Relaxed surfaces of Ti3Os5Ge2 (P4/mbm)

Miller indices refer to the conventional cell with roughly a = 9.7 Å, c = 3.1 Å. A slab's termination, or an adsorbate's site, needn't be the most stable one. Unless it was free, the lattice is the bulk crystal's, which may come from another functional.

A (100) slab (16 Ge, 40 Os and 24 Ti atoms), relaxed in r2SCAN with the first 40 atoms held:
80
Lattice="6.409 0 0 0 9.7378 0 0 0 33.2548" pbc="T T F"
Ge 0 8.417 12.219
Ge 3.204 8.417 12.219
Ti 0 1.649 12.547
Ti 3.204 1.649 12.547
Os 1.602 4.469 12.893
Os 4.807 4.469 12.893
Os 1.602 9.338 13.772
Os 4.807 9.338 13.772
Ti 0 6.518 14.118
Ti 3.204 6.518 14.118
Ge 0 3.548 14.446
Ge 3.204 3.548 14.446
Os 1.602 1.995 15.367
Os 4.807 1.995 15.367
Ti 0 0 15.767
Ti 3.204 0 15.767
Os 1.602 4.869 15.767
Os 4.807 4.869 15.767
Os 1.602 7.743 16.167
Os 4.807 7.743 16.167
Ge 0 6.19 17.088
Ge 3.204 6.19 17.088
Ti 0 3.22 17.416
Ti 3.204 3.22 17.416
Os 1.602 0.4 17.762
Os 4.807 0.4 17.762
Os 1.602 5.269 18.641
Os 4.807 5.269 18.641
Ti 0 8.089 18.987
Ti 3.204 8.089 18.987
Ge 0 1.321 19.315
Ge 3.204 1.321 19.315
Os 1.602 2.874 20.236
Os 4.807 2.874 20.236
Os 1.602 0 20.636
Os 4.807 0 20.636
Ti 0 4.869 20.636
Ti 3.204 4.869 20.636
Os 1.602 6.864 21.036
Os 4.807 6.864 21.036
Ge 0 6.698 7.103
Ge 3.204 6.699 7.103
Os 1.602 8.554 8.048
Os 4.807 8.554 8.048
Ti 0 3.554 8.371
Ti 3.204 3.554 8.371
Ge 0 0.829 8.826
Ge 3.204 0.829 8.826
Os 1.602 5.611 8.893
Os 4.807 5.611 8.893
Ti 0 7.708 9.678
Ti 3.204 7.708 9.679
Os 1.602 2.828 10.196
Os 4.807 2.828 10.196
Os 1.602 0.128 10.857
Os 4.807 0.128 10.857
Ti 0 4.788 10.912
Ti 3.204 4.788 10.912
Os 1.602 6.788 11.63
Os 4.807 6.788 11.63
Ge 0 8.517 22.035
Ge 3.204 8.478 21.955
Ti 3.204 1.906 22.213
Ti 0 1.946 22.315
Os 1.565 4.269 22.688
Os 4.844 4.269 22.688
Ti 0 6.25 23.434
Ti 3.204 6.292 23.397
Os 1.696 9.471 23.612
Os 4.713 9.471 23.612
Os 1.871 2.237 24.505
Os 4.538 2.237 24.505
Ge 0 3.796 24.82
Ti 0 0.74 25.31
Os 1.92 5.325 25.268
Os 4.489 5.325 25.268
Os 1.187 7.68 25.394
Os 5.222 7.68 25.394
Ti 3.204 9.524 25.638
Ge 3.204 3.322 26.336

A (110) slab (8 Ge, 20 Os and 12 Ti atoms), relaxed in r2SCAN with the first 14 atoms held:
40
Lattice="3.2045 0 0 0 13.7713 0 0 0 28.4713" pbc="T T F"
Ti 0 1.111 12.487
Os 1.602 3.443 12.487
Ti 0 5.775 12.487
Ge 0 8.46 12.487
Os 1.602 10.328 12.487
Ge 0 12.196 12.487
Os 1.602 8.014 14.236
Os 1.602 12.643 14.236
Ge 0 3.443 14.355
Os 1.602 1.694 14.801
Os 1.602 5.192 14.801
Ti 0 10.328 14.819
Ti 0 0 15.929
Ti 0 6.886 15.929
Ge 0 10.283 6.999
Os 1.602 1.095 7.346
Ti 0 2.722 8.051
Os 1.602 11.723 8.288
Os 1.602 8.918 8.406
Ti 0 6.863 8.814
Ti 0 13.662 8.954
Os 1.602 1.757 10.138
Ti 0 10.484 10.094
Os 1.602 5.376 10.246
Ge 0 3.562 10.583
Os 1.602 8.003 10.705
Os 1.602 12.852 10.853
Os 1.602 8.922 16.811
Os 1.602 11.846 16.949
Ti 0 3.642 17.045
Os 1.602 5.828 17.699
Os 1.602 1.029 17.763
Ge 0 10.378 18.138
Ti 0 7.735 18.684
Ti 0 13.072 18.691
Os 1.602 3.396 19.062
Os 1.602 9.433 19.745
Ge 0 5.153 19.822
Ge 0 1.555 19.893
Os 1.602 6.921 20.455

A (401) slab (24 Ge, 60 Os and 36 Ti atoms), relaxed in r2SCAN with the first 46 atoms held:
120
Lattice="9.7378 0 0 0 16.0973 0 0 0 26.3309" pbc="T T F"
Ge 8.417 5.509 11.144
Ge 6.19 13.557 11.144
Os 0 3.434 11.227
Os 4.869 11.482 11.227
Ge 1.321 1.359 11.31
Ge 3.548 9.408 11.31
Os 2.874 3.192 11.546
Os 1.995 11.24 11.546
Ti 8.089 1.16 11.571
Os 4.469 7.192 11.577
Ti 6.518 9.209 11.571
Os 0.4 15.241 11.577
Ti 4.869 4.71 12.196
Ti 0 12.758 12.196
Ti 3.22 0.21 12.822
Os 5.269 2.227 12.816
Os 6.864 6.227 12.847
Ti 1.649 8.259 12.822
Os 9.338 10.275 12.816
Os 7.743 14.276 12.847
Ge 6.19 0.012 13.083
Ge 8.417 8.06 13.083
Ge 1.321 3.911 13.248
Os 0 5.985 13.165
Ge 3.548 11.959 13.248
Os 4.869 14.034 13.165
Os 0.4 1.695 13.515
Ti 8.089 3.712 13.509
Os 2.874 5.743 13.484
Os 4.469 9.744 13.515
Ti 6.518 11.761 13.509
Os 1.995 13.792 13.484
Ti 4.869 7.261 14.135
Ti 0 15.31 14.135
Os 7.743 0.73 14.785
Ti 3.22 2.762 14.76
Os 5.269 4.779 14.754
Os 6.864 8.779 14.785
Ti 1.649 10.81 14.76
Os 9.338 12.827 14.754
Ge 6.19 2.563 15.021
Ge 8.417 10.612 15.021
Os 4.869 0.488 15.104
Os 0 8.537 15.104
Ge 1.321 6.462 15.186
Ge 3.548 14.511 15.186
Ge 3.348 4.51 7.204
Ge 1.181 12.706 7.201
Os 8.736 14.231 7.69
Os 4.133 2.377 8.026
Os 0.782 10.392 8.047
Ge 8.848 3.038 8.27
Ti 6.254 3.752 8.323
Ti 9.479 7.894 8.303
Ti 8.357 11.913 8.276
Ti 5.159 15.956 8.295
Ge 5.782 11.071 8.355
Os 1.766 5.93 8.46
Os 3.12 13.906 8.454
Ge 3.964 7.061 8.733
Ge 1.007 15.196 8.71
Os 5.398 13.364 8.902
Os 9.28 5.281 8.96
Os 7.042 1.404 9.097
Ti 1.863 3.149 9.17
Os 7.585 9.409 9.154
Ti 2.96 11.279 9.161
Os 9.545 1.038 9.443
Os 5.095 9.029 9.451
Os 1.95 8.421 9.613
Os 2.937 0.36 9.714
Os 4.358 4.825 9.651
Os 0.573 12.846 9.685
Ti 6.355 6.601 9.91
Ti 8.191 14.65 9.916
Ti 4.837 2.155 10.302
Ti 0.03 10.224 10.301
Os 6.873 3.697 10.835
Os 9.21 7.756 10.822
Os 5.488 15.815 10.797
Ti 1.842 5.721 10.946
Os 7.729 11.737 10.857
Ti 3.001 13.797 10.94
Ti 7.87 6.223 15.391
Ti 6.711 14.298 15.385
Os 2.005 0.225 15.496
Os 0.619 4.204 15.534
Os 2.86 8.283 15.474
Os 4.341 12.263 15.509
Ti 9.706 1.767 16.029
Ti 4.899 9.795 16.03
Ti 3.322 5.37 16.415
Ti 1.487 13.419 16.421
Os 7.805 3.562 16.617
Os 5.442 7.173 16.646
Os 6.819 11.599 16.717
Os 9.227 15.194 16.68
Os 4.676 2.885 16.887
Os 0.226 10.991 16.88
Ti 6.732 0.773 17.161
Os 2.173 2.518 17.234
Ti 7.829 8.74 17.17
Os 2.716 10.611 17.177
Os 0.529 6.655 17.429
Os 4.412 14.738 17.371
Ge 5.876 4.824 17.621
Ge 8.832 12.959 17.598
Os 7.989 6.114 17.877
Os 6.635 14.089 17.871
Ti 1.385 0.17 18.008
Ti 0.29 4.063 18.036
Ge 0.913 8.949 17.976
Ti 4.61 12.126 18.028
Ge 3.979 0.885 18.061
Ti 3.488 8.107 18.055
Os 9.002 1.545 18.305
Os 5.651 9.628 18.284
Os 3.867 5.789 18.641
Ge 6.05 7.314 19.13
Ge 8.216 15.509 19.127

A (301) slab (20 Ge, 50 Os and 30 Ti atoms), relaxed in r2SCAN with the first 40 atoms held:
100
Lattice="9.7378 0 0 0 13.6837 0 0 0 25.5241" pbc="T T F"
Os 6.864 0.197 10.771
Os 0.4 9.299 10.79
Ge 1.321 11.53 10.839
Ti 1.649 2.211 11.033
Ti 0 6.754 11.052
Ti 8.089 11.297 11.07
Os 0 13.596 11.052
Ge 8.417 1.978 11.264
Os 9.338 4.208 11.313
Os 2.874 13.311 11.333
Os 4.469 3.583 11.93
Os 7.743 8.164 11.911
Ge 3.548 5.814 11.98
Ti 4.869 1.038 12.192
Ti 6.518 5.58 12.21
Os 4.869 7.88 12.192
Ti 3.22 10.179 12.174
Ge 6.19 9.945 12.404
Os 1.995 7.595 12.473
Os 5.269 12.176 12.453
Ge 1.321 0.098 13.12
Os 6.864 2.448 13.051
Os 0.4 11.551 13.071
Os 0 2.163 13.332
Ti 1.649 4.463 13.314
Ti 0 9.005 13.332
Ti 8.089 13.548 13.35
Ge 8.417 4.229 13.544
Os 2.874 1.879 13.613
Os 9.338 6.46 13.594
Os 4.469 5.835 14.211
Os 7.743 10.416 14.191
Ge 3.548 8.065 14.26
Ti 4.869 3.289 14.472
Ti 6.518 7.832 14.491
Os 4.869 10.131 14.472
Ti 3.22 12.43 14.454
Os 5.269 0.744 14.734
Ge 6.19 12.196 14.685
Os 1.995 9.846 14.753
Ge 3.939 1.468 6.986
Ge 5.756 5.89 7.523
Ti 5.067 10.443 7.631
Os 4.254 12.824 7.708
Os 5.238 3.401 7.849
Ti 2.866 6.183 7.938
Os 7.591 3.72 8.121
Ge 1.158 9.299 8.084
Ge 8.863 13.441 8.09
Ti 6.288 0.697 8.207
Os 1.798 2.088 8.275
Os 4.505 7.987 8.284
Ti 0.416 4.437 8.693
Os 0.529 7.039 8.67
Os 7.04 11.778 8.718
Os 9.586 11.278 8.908
Os 9.133 1.99 8.954
Ti 1.901 13.436 8.954
Ti 8.268 9.042 9.082
Os 2.985 10.601 9.089
Os 7.936 5.779 9.326
Ge 3.339 3.626 9.362
Os 4.278 1.338 9.649
Os 4.916 5.567 9.939
Ge 6.291 7.539 9.965
Ti 4.845 12.393 9.988
Ti 2.873 8.005 10.086
Os 5.446 9.859 10.124
Ti 6.243 3.093 10.18
Os 1.99 5.323 10.342
Os 6.859 4.72 15.182
Ti 1.374 6.95 15.344
Os 0.577 0.184 15.4
Ti 7.742 2.038 15.438
Ti 9.714 11.334 15.536
Ge 1.422 2.504 15.559
Os 0.047 4.476 15.585
Os 9.147 8.705 15.875
Os 3.068 4.264 16.198
Ge 8.208 6.417 16.162
Ti 3.399 1.001 16.442
Os 7.854 13.125 16.435
Os 4.264 8.052 16.57
Ti 6.77 10.29 16.57
Os 4.717 12.449 16.616
Ti 5.285 5.606 16.831
Os 2.171 11.949 16.806
Os 5.398 3.004 16.854
Os 9.374 2.056 17.24
Os 6.667 7.955 17.249
Ti 1.419 9.346 17.317
Ge 6.027 0.744 17.44
Os 2.722 6.323 17.403
Ge 3.994 10.286 17.434
Ti 7.734 3.86 17.586
Os 0.369 6.642 17.675
Os 9.123 10.903 17.817
Ti 0.198 13.284 17.893
Ge 0.887 4.153 18.001
Ge 8.807 8.575 18.539
